Relaxed structures: amorphous Al46Ba20Mg19Si15 oxynitride with 16% N

A learned potential made each cell by melting and quenching, and DFT then relaxed it at 0 K.

A cell of the glass, with its volume free (Al21Ba9Mg8N9O49Si7), relaxed in r2SCAN+rVV10:
103
Lattice="11.2348 0 0 0 11.2348 0 0 0 11.2348" pbc="T T T"
Al 6.479 0.198 0.04
Ba 6.165 5.957 0.015
O 4.759 3.874 0.397
Si 2.096 8.111 0.36
Al 10.319 9.589 0.398
Ba 2.098 0.285 0.51
O 9.706 1.982 0.483
O 0.701 8.971 0.464
O 2.082 4.101 0.681
N 3.315 9.23 0.679
Si 4.938 9.047 0.795
Al 8.183 2.708 0.87
O 6.685 1.722 0.987
Si 1.221 5.423 1.043
O 5.707 10.419 1.24
Ba 9.461 6.091 1.402
N 2.132 6.792 1.45
Al 3.527 3.783 1.633
O 5.347 7.824 1.886
O 9.729 10.175 1.92
O 3.275 2.132 2.187
O 8.515 3.365 2.389
O 0.338 5.162 2.446
O 7.181 5.764 2.52
Mg 3.657 6.986 2.828
O 3.845 4.895 2.987
O 1.247 0.388 3.06
Al 6.495 7.241 3.12
Ba 5.547 1.124 3.335
O 10.451 7.647 3.262
Al 9.521 9.133 3.28
Ba 9.964 1.23 3.458
Al 2.053 1.863 3.452
Mg 1.066 6.875 3.533
O 7.776 8.37 3.529
Al 7.734 4.352 3.586
O 0.734 2.896 3.944
Al 11.16 4.443 4.033
O 2.586 7.925 4.179
O 5.338 6.698 4.307
N 6.289 3.642 4.412
Al 4.958 4.904 4.398
N 9.327 4.847 4.509
O 3.202 2.162 4.836
Mg 9.442 6.891 4.864
Ba 1.195 9.895 4.95
N 9.52 9.907 4.947
O 3.834 10.837 5.001
N 1.042 5.384 5.132
Al 7.84 9.217 5.167
O 6.444 10.214 5.402
Mg 2.379 3.913 5.607
Si 3.594 0.926 5.862
Ba 4.297 8.345 5.943
O 4.225 4.657 6.041
O 10.923 7.481 6.057
O 9.528 2.376 6.156
Al 9.163 4.088 6.2
O 8.105 7.747 6.21
Mg 5.855 3.404 6.387
Si 0.339 6.047 6.492
O 2.215 0.691 6.689
Al 6.2 0.005 6.793
N 4.924 1.35 6.88
Mg 9.853 8.847 6.897
O 10.354 5.087 7.138
O 7.617 4.367 7.163
O 7.688 0.66 7.428
O 1.879 3.307 7.442
Al 9.533 1.257 7.497
Mg 7.441 6.364 7.559
O 1.357 6.42 7.752
Si 1.715 1.735 7.87
O 9.634 10.569 7.969
O 1.046 9.458 8.113
N 0.178 1.236 8.244
O 5.644 7.035 8.207
O 6.006 10.085 8.16
Ba 3.534 5.23 8.597
Al 4.585 1.649 8.72
Al 7.893 10.541 8.675
Al 0.032 10.729 8.722
Mg 7.587 3.343 8.847
Al 0.952 7.83 8.783
O 10.386 7.831 8.794
O 7.917 8.674 8.861
O 9.108 2.136 9.037
O 5.529 3.185 8.971
Al 6.093 8.531 8.975
O 2.858 1.566 9.071
Ba 11.088 3.904 9.353
O 8.293 6.251 9.528
Si 9.019 7.69 9.638
O 2.146 7.537 10.025
O 5.227 1.067 10.286
Al 9.404 0.933 10.386
O 10.735 10.897 10.441
N 7.954 11.102 10.37
O 5.67 8.508 10.647
O 7.417 3.647 10.793
Al 5.797 2.74 10.852
O 0.13 5.631 11.101
O 9.251 8.245 11.136

A cell of the glass, with its volume free (Al21Ba9Mg9N9O48Si6), relaxed in r2SCAN+rVV10:
102
Lattice="11.0985 0 0 0 11.0985 0 0 0 11.0985" pbc="T T T"
Si 5.621 3.356 0.276
O 7.05 10.096 0.44
O 4.168 3.973 0.634
N 9.758 8.599 0.646
O 10.528 2.644 0.814
Ba 9.98 5.425 1.024
O 6.179 5.878 1.336
Si 4.241 8.649 1.33
Al 3.005 0.759 1.405
Ba 8.477 1.379 1.353
O 3.578 10.165 1.446
O 1.559 3.851 1.459
O 6.243 2.845 1.722
Ba 1.116 9.415 1.883
O 1.365 0.877 2.081
Al 3.171 3.619 2.102
O 3.184 7.669 2.164
Al 6.711 10.067 2.186
Al 0.505 2.477 2.263
O 8.264 7.301 2.424
Si 9.323 8.544 2.373
N 5.557 8.627 2.422
Al 6.523 7.075 2.538
N 3.704 1.892 2.702
O 8.45 9.896 2.696
Mg 6.626 4.451 3.03
O 8.572 4.351 3.144
Al 5.493 1.867 3.15
N 6.341 0.319 3.311
O 3.702 4.783 3.306
Al 2.983 6.362 3.329
O 10.145 2.088 3.369
O 1.244 6.348 3.574
N 10.419 8.407 3.652
O 1.421 3.021 3.847
O 6.433 6.143 4.012
Al 2.466 1.672 4.164
Mg 4.101 8.826 4.171
Al 9.332 3.33 4.348
O 5.815 3.118 4.451
Mg 0.896 4.722 4.624
Al 0.765 7.773 4.555
O 1.919 9.16 4.582
Ba 9.643 0.007 4.885
O 3.594 7.041 4.85
Ba 8.811 6.567 5.05
O 1.444 0.52 5.089
Mg 6.056 10.552 5.113
Mg 3.96 4.001 5.22
O 10.279 4.388 5.424
O 8.372 2.532 5.605
Mg 5.563 6.653 5.586
O 5.65 8.61 5.584
O 3.446 2.111 5.666
Si 2.119 10.303 5.791
N 3.817 10.35 5.919
Al 6.655 2.467 5.965
O 2.18 4.777 6.024
O 0.998 7.196 6.197
Al 2.816 6.384 6.398
N 6.111 0.835 6.519
O 4.46 5.378 6.58
Al 4.32 0.899 6.659
Al 4.512 8.921 6.943
Ba 1.214 2.741 7.124
O 8.364 8.235 7.119
O 6.836 6.142 7.286
O 1.557 10.116 7.313
O 9.964 10.66 7.315
O 6.328 3.478 7.432
N 3.285 7.679 7.786
Mg 1.278 8.248 7.807
Al 5.568 4.995 7.853
Ba 8.839 4.139 7.972
Al 9.477 9.161 8.008
Al 7.17 7.601 8.237
O 5.667 8.686 8.341
O 3.763 0.8 8.407
O 10.658 8.081 8.853
Ba 6.86 0.475 8.969
O 3.221 3.277 8.975
Mg 10.163 0.24 9.149
Al 4.464 7.631 9.228
Mg 1.877 11.068 9.243
O 0.601 1.449 9.269
O 5.087 5.931 9.39
O 8.763 9.86 9.471
Si 3.768 1.939 9.63
O 10.887 4.211 9.554
O 9.108 1.847 9.679
N 7.517 7.277 10.032
Al 10.687 2.593 10.177
Ba 2.204 5.191 10.339
O 0.625 9.91 10.253
O 5.272 2.081 10.354
O 6.744 4.204 10.544
Si 10.983 8.442 10.469
Al 6.435 5.973 10.702
O 2.93 1.1 10.765
Al 8.11 8.867 10.798
O 4.264 8.152 10.882
O 0.86 7.29 11.021

A cell of the glass, with its volume free (Al19Ba9Mg8N9O46Si7), relaxed in r2SCAN+rVV10:
98
Lattice="10.9743 0 0 0 10.9743 0 0 0 10.9743" pbc="T T T"
O 3.479 0.647 0.016
Mg 7.743 0 0.399
O 6.161 1.138 0.436
Ba 1.57 5.411 0.42
Mg 7.284 8.185 0.395
O 4.965 8.056 0.494
O 7.325 3.808 0.711
Si 9.956 1.488 0.755
O 0.852 8.008 0.847
N 2.812 3.105 0.934
Mg 6.26 5.46 0.908
O 10.147 6.006 0.993
Si 10.244 7.615 1.018
Mg 4.587 0.596 1.634
O 8.538 1.536 1.611
O 0.261 1.202 1.743
Al 6.87 2.346 1.701
O 7.386 9.624 1.7
O 4.578 5.077 1.93
O 7.269 6.725 1.9
Si 3.976 3.592 2.085
O 5.152 2.495 2.239
Mg 1.881 2.014 2.36
O 9.737 8.198 2.501
Ba 9.35 4.265 2.684
O 2.975 0.582 3.074
Al 8.209 7.454 3.136
O 0.828 4.723 3.218
Ba 4.567 7.393 3.242
O 5.172 10.327 3.212
Al 6.887 9.851 3.3
O 3.022 3.377 3.459
O 7.287 2.468 3.596
Ba 0.129 10.405 3.704
Si 3.738 10.531 4.131
O 7.061 8.326 4.203
Si 1.899 4.218 4.301
O 8.931 6.383 4.301
O 8.117 10.615 4.29
N 2.802 9.195 4.487
Al 8.282 1.323 4.583
O 9.927 1.848 4.631
Ba 0.461 7.113 4.658
O 2.591 5.519 4.974
Al 6.543 3.021 5.161
O 1.273 3.188 5.412
O 4.421 0.257 5.547
O 7.218 4.601 5.536
O 4.92 3.27 5.601
Mg 8.165 9.131 5.837
Al 8.337 5.901 5.871
O 10.147 9.068 5.915
Al 10.958 2.104 6.015
O 4.703 6.822 6.121
N 7.286 1.584 6.158
O 0.705 0.495 6.328
Mg 5.427 4.936 6.424
Al 5.926 0.366 6.508
O 9.907 5.466 6.568
Al 3.055 6.157 6.559
O 6.385 9.582 6.8
Ba 3.172 2.253 7.001
O 1.827 7.243 7.048
Al 5.874 7.782 7.038
Ba 2.76 9.508 7.075
Al 10.55 10.322 7.086
N 7.563 7.031 7.158
O 3.491 4.79 7.53
N 10.13 2.531 7.645
Al 8.426 1.594 7.737
O 8.963 10.838 7.668
Al 9.969 4.344 7.861
O 5.437 0.439 8.31
O 5.997 4.872 8.275
Ba 10.762 7.119 8.547
Al 7.316 5.918 8.648
N 5.006 8.279 8.638
O 0.212 9.64 8.575
Al 6.064 9.777 8.703
O 0.449 4.533 8.891
Al 4.442 4.575 8.995
O 8.682 4.854 9.066
N 7.589 2.128 9.243
Al 0.224 2.818 9.343
Mg 9.268 9.857 9.468
O 1.753 1.987 9.571
N 4.392 2.841 9.57
Al 5.889 1.732 9.666
O 7.316 9.729 9.866
O 4.059 5.967 10.029
Si 5.012 7.316 10.05
Al 8.382 3.422 10.23
O 6.613 6.627 10.153
Si 3.135 2.181 10.516
O 9.354 8.229 10.746
N 10.096 2.898 10.815
Ba 1.379 10.24 10.819
O 9.758 0.114 10.866

A cell of the glass, with its volume free (Al21Ba9Mg9N9O48Si6), relaxed in r2SCAN+rVV10:
102
Lattice="11.2468 0 0 0 11.2468 0 0 0 11.2468" pbc="T T T"
O 4.039 3.33 0.016
Si 0.37 8.132 0.122
O 9.921 8.415 0.1
Mg 9.114 10.218 0.327
Al 5.125 4.698 0.351
Al 8.4 3.934 0.556
N 9.657 5.351 0.71
Al 2.601 2.616 0.769
Al 10.13 1.368 0.922
O 1.535 4.02 1.254
Ba 6.353 7.391 1.443
O 0.619 7.778 1.69
Ba 1.571 10.724 1.818
O 9.005 0.296 1.87
O 5.145 4.593 2.208
N 11.239 1.85 2.264
O 3.239 2.27 2.404
Si 9.249 5.328 2.43
Al 0.273 3.553 2.466
N 8.207 3.915 2.465
Al 6.484 3.519 2.575
Mg 7.307 0.204 2.73
O 4.383 10.807 2.756
Mg 3.164 4.28 2.89
O 8.464 6.65 2.913
O 6.79 9.572 2.901
O 5.976 1.876 2.952
O 2.435 6.11 3.039
Al 0.728 6.587 2.984
N 10.803 5.08 3.241
Al 4.299 1.214 3.295
Mg 10.005 0.734 3.538
O 4.88 7.799 3.677
Al 5.23 9.537 3.726
O 2.416 8.871 3.871
Al 3.237 7.343 4.04
O 11.165 10.375 4.121
Ba 8.958 8.709 4.233
O 8.207 0.225 4.484
O 0.176 7.406 4.498
O 2.079 3.746 4.719
Al 0.932 9.009 4.718
O 3.918 1.224 4.987
O 10.884 1.59 5.061
Mg 10.614 5.726 5.353
Al 0.952 2.63 5.549
O 5.602 9.904 5.484
O 3.095 6.551 5.609
Al 7.114 10.935 5.751
Al 0.166 11.225 5.823
Mg 5.174 2.394 5.872
O 4.645 4.225 5.89
Al 2.994 4.832 5.857
Ba 6.143 6.523 5.969
O 8.916 6.314 6.189
O 0.956 9.679 6.305
Ba 8.851 2.521 6.366
O 11.238 3.857 6.445
Al 3.225 0.605 6.495
O 1.566 1.202 6.482
N 6.638 1.218 6.591
O 7.935 9.56 6.573
O 10.049 11.031 6.907
O 3.326 10.264 7.113
Al 4.911 9.577 7.237
O 2.205 4.665 7.482
O 11.245 6.095 7.547
O 4.268 1.567 7.633
Si 9.194 9.848 7.583
Al 9.603 6.809 7.718
O 4.764 7.921 7.723
Si 0.587 4.583 7.825
O 10.032 8.491 7.814
Ba 2.019 7.984 7.892
Si 5.828 0.941 8.043
O 6.284 5.585 8.332
O 9.859 1.663 8.625
N 5.718 10.577 8.562
O 8.725 3.927 8.691
Ba 4.38 3.944 8.786
O 8.591 10.336 9.018
Ba 0.842 0.248 9.229
O 6.389 1.853 9.27
N 0.192 3.87 9.306
O 8.807 6.435 9.287
Si 9.919 3.058 9.44
Al 7.558 5.054 9.363
Mg 5.461 7.103 9.361
Al 6.98 9.845 9.679
Mg 8.24 1.081 9.793
O 6.67 8.276 10.294
O 0.256 6.741 10.471
O 1.352 9.188 10.712
O 4.527 6.111 10.784
Al 9.662 6.738 10.772
N 9.329 2.578 11
N 6.87 4.527 11.02
O 2.354 1.152 11.147
Mg 0.403 4.87 11.074
O 7.318 10.942 11.056
O 10.682 0.03 11.19
Ba 4.933 0.664 11.165

A cell of the glass, with its volume free (Al19Ba8Mg8N9O45Si7), relaxed in r2SCAN+rVV10:
96
Lattice="10.8928 0 0 0 10.8928 0 0 0 10.8928" pbc="T T T"
O 6.74 1.958 0.074
Si 7.989 5.403 0.095
Al 10.465 3.276 0.169
Al 5.116 4.435 0.185
Al 2.584 2.62 0.682
O 9.561 4.779 0.777
Ba 5.405 8.032 0.754
Al 10.174 6.526 1.01
O 2.132 9.121 1.021
N 6.657 5.102 1.121
Mg 2.923 10.872 1.114
O 4.054 3.431 1.167
O 7.881 9.275 1.405
O 10.159 2.305 1.586
O 4.851 10.822 1.655
O 1.99 1.555 1.952
Ba 7.889 0.808 2.081
O 9.931 7.469 2.536
Al 0.448 1.661 2.783
Al 8.357 8.334 2.767
Mg 9.491 3.624 2.915
Al 6.994 5.508 2.918
O 7.03 7.258 3.003
O 4.595 8.593 3.106
O 10.435 0.241 3.214
Si 4.77 10.194 3.174
Ba 4.704 2.379 3.338
O 8.738 5.311 3.381
O 7.817 2.965 3.648
O 0.325 3.103 3.792
O 0.773 5.796 3.8
O 3.407 10.785 3.837
Al 10.028 6.321 3.934
Ba 2.161 8.158 3.922
O 8.572 9.418 4.086
O 6.02 10.751 4.06
O 3.168 4.246 4.283
N 5.93 4.75 4.321
Al 1.399 4.293 4.521
Si 9.78 10.437 4.551
Si 7.154 3.68 4.978
Si 4.388 4.925 5.192
Ba 6.106 8.019 5.28
O 9.005 0.686 5.406
N 0.109 9.625 5.362
O 9.644 6.914 5.528
Mg 7.078 0.444 5.65
O 4.049 6.459 5.55
Mg 3.278 0.433 5.652
O 6.546 2.366 5.715
O 1.654 1.445 5.798
O 8.093 4.511 6.067
O 1.057 4.35 6.223
Al 10.587 8.2 6.384
Al 0.926 10.886 6.463
O 4.521 4.008 6.561
O 2.416 9.911 6.676
Ba 9.858 2.616 6.934
Al 8.679 6.025 6.858
O 1.291 7.418 6.901
O 4.538 0.85 7.041
N 6.79 9.964 7.23
Al 1.011 5.672 7.335
Mg 5.615 2.549 7.405
N 7.395 7.151 7.543
O 10.158 5.599 7.842
Al 2.413 8.6 7.806
O 0.232 0.589 7.948
N 9.697 8.553 7.877
Al 4.96 10.201 7.86
Ba 2.42 2.683 7.999
Si 7.966 8.721 7.956
O 4.166 8.625 8.103
Ba 4.951 6.014 8.194
O 7.353 1.84 8.315
O 2.202 5.326 8.528
Al 7.117 0.144 8.775
Mg 10.358 10.107 8.995
Mg 10.093 6.985 9.195
O 1.542 8.943 9.291
O 5.431 0.121 9.415
O 5.035 3.28 9.495
N 8.07 9.711 9.479
O 7.657 4.56 9.637
O 9.521 2.611 9.793
Al 7.772 2.787 9.751
Al 5.075 1.632 10.315
Mg 2.193 5.527 10.425
O 3.309 1.357 10.562
O 4.152 5.858 10.692
N 8.682 6.968 10.812
Si 1.09 8.533 10.823
O 1.319 3.632 10.875
N 0.728 6.867 10.888
Al 8.724 8.832 10.871
O 10.473 9.298 10.869

A cell of the glass, with its volume free (Al21Ba9Mg8N9O49Si7), relaxed in r2SCAN+rVV10:
103
Lattice="11.1486 0 0 0 11.1486 0 0 0 11.1486" pbc="T T T"
O 7.356 2.29 0.065
O 3.381 2.171 0.585
Ba 0.863 2.939 0.663
O 10.454 9.646 0.798
Mg 3.73 6.217 0.912
N 2.376 8.617 0.958
O 5.339 0.514 1.18
O 7.608 10.224 1.235
Mg 1.263 10.276 1.221
N 4.812 4.553 1.343
O 9.748 1.236 1.44
Ba 10.352 6.979 1.431
Al 9.236 10.555 1.651
Si 4.039 1.276 1.774
Al 6.189 10.494 2.203
O 3.081 0.162 2.401
Al 3.457 8.65 2.437
O 5.198 9.091 2.426
Ba 7.258 2.75 2.506
O 3.75 6.898 2.749
Al 4.028 4.021 2.921
O 4.584 2.264 2.996
O 2.236 3.805 3.024
O 7.633 7.384 2.951
Al 10.577 1.032 3.139
O 9.313 4.878 3.059
Mg 5.659 7.204 3.065
O 0.784 10.923 3.065
N 9.462 10.7 3.516
O 6.619 0.232 3.692
Al 8.08 5.876 3.665
N 11.049 2.594 3.862
O 6.607 4.993 3.936
O 10.87 7.987 4.026
O 2.796 9.168 4.005
Al 10.978 9.756 4.107
Si 1.504 2.938 4.223
Al 2.506 11.015 4.155
O 4.259 4.542 4.643
Mg 5.152 1.271 4.667
O 2.258 1.593 4.675
Mg 9.937 4.039 4.733
Mg 7.561 8.253 4.731
Al 8.108 11.117 4.68
Ba 2.495 6.68 5.017
O 5.671 7.824 4.985
O 8.477 1.594 5.261
Si 5.778 4.47 5.285
O 8.599 6.523 5.288
O 3.979 11.082 5.27
Al 10.271 7.152 5.447
Mg 4.375 9.269 5.363
O 0.609 10.326 5.552
N 6.07 2.809 5.672
O 1.632 3.831 5.655
O 11.128 5.655 5.755
O 7.834 9.795 5.762
O 8.441 4.053 6.12
Si 7.66 2.596 6.275
N 6.036 5.44 6.66
Al 5.742 7.249 6.685
O 10.018 8.301 6.684
Si 0.777 4.659 6.848
Ba 0.439 1.356 6.9
Al 7.904 5.727 6.882
O 1.591 8.33 6.989
O 4.289 8.126 7.125
Al 0.2 9.45 7.071
Ba 3.737 3.209 7.396
O 7.358 7.608 7.36
Al 8.481 9.158 7.443
O 9.717 10.678 7.413
N 11 3.659 7.734
O 1.985 5.386 7.709
O 7.779 1.954 7.782
Al 2.883 8.489 8.114
Al 8.51 0.428 8.32
O 8.819 5.541 8.423
O 7.305 10.314 8.438
O 2.652 1.142 8.597
O 0.81 10.302 8.587
Al 10.195 4.444 9.113
O 9.373 8.607 9.126
Si 2.091 11.015 9.424
Al 1.658 5.845 9.469
Al 9.517 6.896 9.505
O 2.469 7.417 9.511
N 3.31 9.778 9.516
O 4.839 3.379 9.623
Ba 5.473 0.874 9.716
O 9.308 0.574 9.884
N 11.05 5.925 9.88
Mg 10.459 10.109 9.969
Ba 6.967 4.648 10.313
O 9.774 3.359 10.445
Ba 6.904 8.646 10.448
O 2.581 4.862 10.699
Si 3.205 8.466 10.661
O 1.309 0.274 10.804
O 8.453 6.728 10.906
O 4.582 7.604 10.918
Al 9.003 1.88 10.972
Al 3.974 3.741 11.078
